Crystal record: Pb2SnI6 (R-3m)

This crystal was derived from Pb2SnBr6 (R-3m; itself a constructed crystal) by replacing Br by I.

Structure relaxed by r2SCAN+rVV10 in our DFT code. Also run on that structure: the hybrid HSE06 (VASP). Relaxed separately: rVV10 (our DFT code).

Computing times, on virtual CPUs of a shared AMD EPYC server
Method | k-points | One run
r2SCAN+rVV10 (our DFT code) | 6×6×6 | 49 s on 2 CPUs
r2SCAN+rVV10 (VASP) | 6×6×6 | not given
rVV10 (our DFT code) | 6×6×6 | 59 s on 1 CPU
r2SCAN (VASP) | 6×6×6 | not given
HSE06 (VASP) | 3×3×3 | not given
DD-RSH-CAM (VASP) | 3×3×3 | not given
One run is the wall time to compute the 9-atom cell from scratch, at fixed geometry with those k-points, plus any analysis of its bands, orbitals and charges, which differs between methods. One run of DD-RSH-CAM (VASP) leaves out the run for its permittivity.

Spin-orbit coupling is left out of the properties listed below, though the crystal holds I and Pb. The formation energy's elemental references include the I2 molecule.

The crystal is trigonal (R-3m). Its primitive cell in POSCAR format:
Pb2SnI6
1.0
4.5306 0 0
-2.2653 -3.9236 0
0 2.6158 -21.1672
I Sn Pb
6 1 2
Direct
0.9191 0.8382 0.7573
0.0809 0.1618 0.2427
0.8074 0.6147 0.4221
0.1926 0.3853 0.5779
0.6955 0.391 0.0865
0.3045 0.609 0.9135
0 0 0
0.5559 0.1118 0.6676
0.4441 0.8882 0.3324

At 0 K, r2SCAN+rVV10 finds no imaginary vibration at the zone centre.

Property | r2SCAN+rVV10 | HSE06 | rVV10
Band gap (eV) | 2.26 | 2.64 | 1.79
Formation energy (eV/atom) | −0.937 | n/a | −0.958
Volume per atom (Å³) | 41.81 | n/a | 42.28
Bulk modulus (GPa) | n/a | n/a | 17
Harmonic-mean electron mass (m_e) | 0.379 | n/a | 0.313
Harmonic-mean hole mass (m_e) | n/a | n/a | 0.72

In r2SCAN+rVV10 the valence edge is mainly I p; the conduction edge is mainly Sn p. r2SCAN in the program VASP disagrees on the harmonic-mean hole mass, giving 2.33 m_e. All-electron LDA in the program FLEUR disagrees on the harmonic-mean hole mass, giving 1.29 m_e.